Relaxed crystal structures

In5Sn24Sb5 (F-43m), relaxed in r2SCAN:
{"group": "F-43m", "cell": {"a": 17.673}, "sites": [["In", "4a", 0, 0, 0], ["Sb", "16e", 0.0927, 0.0927, 0.0927], ["Sn", "48h", 0.0587, 0.0587, 0.2482], ["Sb", "4d", 0.75, 0.75, 0.75], ["In", "16e", 0.6585, 0.6585, 0.6585], ["Sn", "48h", 0.6935, 0.6935, 0.5073]]}

Cd4In6Sb12Te (I-43m), relaxed in r2SCAN:
{"group": "I-43m", "cell": {"a": 12.106}, "sites": [["Te", "2a", 0, 0, 0], ["Cd", "8c", 0.3676, 0.3676, 0.3676], ["In", "12d", 0.25, 0.5, 0], ["Sb", "24g", 0.4157, 0.4157, 0.1478]]}

CsInSb4 (I-4m2), relaxed in r2SCAN:
{"group": "I-4m2", "cell": {"a": 7.977, "c": 7.049}, "sites": [["Cs", "2a", 0, 0, 0], ["In", "2c", 0, 0.5, 0.25], ["Sb", "8i", 0.2501, 0, 0.4483]]}

CsInSb4 (Fdd2), relaxed in r2SCAN:
{"group": "Fdd2", "cell": {"a": 12.161, "b": 6.541, "c": 22.334}, "sites": [["In", "8a", 0, 0, 0], ["Cs", "8a", 0, 0, 0.3805], ["Sb", "16b", 0.2183, 0.9656, 0.9435], ["Sb", "16b", 0.0812, 0.334, 0.0725]]}

KInSb4 (Fdd2), relaxed in r2SCAN:
{"group": "Fdd2", "cell": {"a": 11.252, "b": 6.52, "c": 22.708}, "sites": [["In", "8a", 0, 0, 0], ["K", "8a", 0, 0, 0.3697], ["Sb", "16b", 0.2262, 0.9679, 0.9394], ["Sb", "16b", 0.0892, 0.3351, 0.0715]]}

CsInBi2Sb2 (Pnma), relaxed in r2SCAN:
{"group": "Pnma", "cell": {"a": 11.316, "b": 4.446, "c": 19.262}, "sites": [["Cs", "4c", 0.6792, 0.75, 0.064], ["In", "4c", 0.1878, 0.25, 0.1343], ["Sb", "4c", 0.3378, 0.75, 0.1064], ["Bi", "4c", 0.4353, 0.75, 0.2472], ["Sb", "4c", 0.6066, 0.25, 0.2254], ["Bi", "4c", 0.9699, 0.25, 0.0504]]}

KInAs4 (Fdd2), relaxed in r2SCAN:
{"group": "Fdd2", "cell": {"a": 10.739, "b": 5.891, "c": 20.432}, "sites": [["In", "8a", 0, 0, 0], ["K", "8a", 0, 0, 0.3763], ["As", "16b", 0.2242, 0.957, 0.9387], ["As", "16b", 0.0805, 0.342, 0.0778]]}

KInAs4 (Pnma), relaxed in r2SCAN:
{"group": "Pnma", "cell": {"a": 10.13, "b": 3.849, "c": 17.285}, "sites": [["K", "4c", 0.6825, 0.75, 0.0644], ["In", "4c", 0.1759, 0.25, 0.1366], ["As", "4c", 0.3426, 0.75, 0.103], ["As", "4c", 0.4342, 0.75, 0.2339], ["As", "4c", 0.5938, 0.25, 0.2176], ["As", "4c", 0.9658, 0.25, 0.0426]]}

KInSb3P (Pnma), relaxed in r2SCAN:
{"group": "Pnma", "cell": {"a": 10.385, "b": 4.149, "c": 18.028}, "sites": [["K", "4c", 0.6653, 0.75, 0.05], ["In", "4c", 0.1977, 0.25, 0.1349], ["P", "4c", 0.3412, 0.75, 0.1052], ["Sb", "4c", 0.4398, 0.75, 0.2348], ["Sb", "4c", 0.6261, 0.25, 0.2117], ["Sb", "4c", 0.9639, 0.25, 0.0503]]}

KInBi3P (Pnma), relaxed in r2SCAN:
{"group": "Pnma", "cell": {"a": 10.426, "b": 4.277, "c": 18.344}, "sites": [["K", "4c", 0.6584, 0.75, 0.0452], ["In", "4c", 0.2106, 0.25, 0.1334], ["P", "4c", 0.3481, 0.75, 0.1021], ["Bi", "4c", 0.4536, 0.75, 0.234], ["Bi", "4c", 0.6542, 0.25, 0.2087], ["Bi", "4c", 0.9638, 0.25, 0.0541]]}

KInBiSb2P (Pnma), relaxed in r2SCAN:
{"group": "Pnma", "cell": {"a": 10.468, "b": 4.185, "c": 18.043}, "sites": [["K", "4c", 0.6609, 0.75, 0.0475], ["In", "4c", 0.2047, 0.25, 0.1366], ["P", "4c", 0.346, 0.75, 0.1062], ["Sb", "4c", 0.4501, 0.75, 0.2338], ["Sb", "4c", 0.6343, 0.25, 0.2095], ["Bi", "4c", 0.9621, 0.25, 0.0553]]}

KInSb3P (P21/m), relaxed in r2SCAN:
{"group": "P2_1/m", "cell": {"a": 7.318, "b": 4.174, "c": 13.099, "beta": 98.08}, "sites": [["K", "2e", 0.7633, 0.75, -0.0046], ["In", "2e", 0.0111, 0.25, 0.2724], ["P", "2e", 0.1327, 0.75, 0.1806], ["Sb", "2e", 0.4472, 0.75, 0.2984], ["Sb", "2e", 0.6206, 0.25, 0.1968], ["Sb", "2e", 0.1295, 0.25, 0.4884]]}

KInSb3P (Pnma), relaxed in r2SCAN:
{"group": "Pnma", "cell": {"a": 10.832, "b": 4.125, "c": 17.699}, "sites": [["K", "4c", 0.6837, 0.75, 0.0773], ["In", "4c", 0.181, 0.25, 0.1411], ["Sb", "4c", 0.343, 0.75, 0.0986], ["Sb", "4c", 0.4529, 0.75, 0.2435], ["P", "4c", 0.6026, 0.25, 0.2213], ["Sb", "4c", 0.9627, 0.25, 0.0503]]}
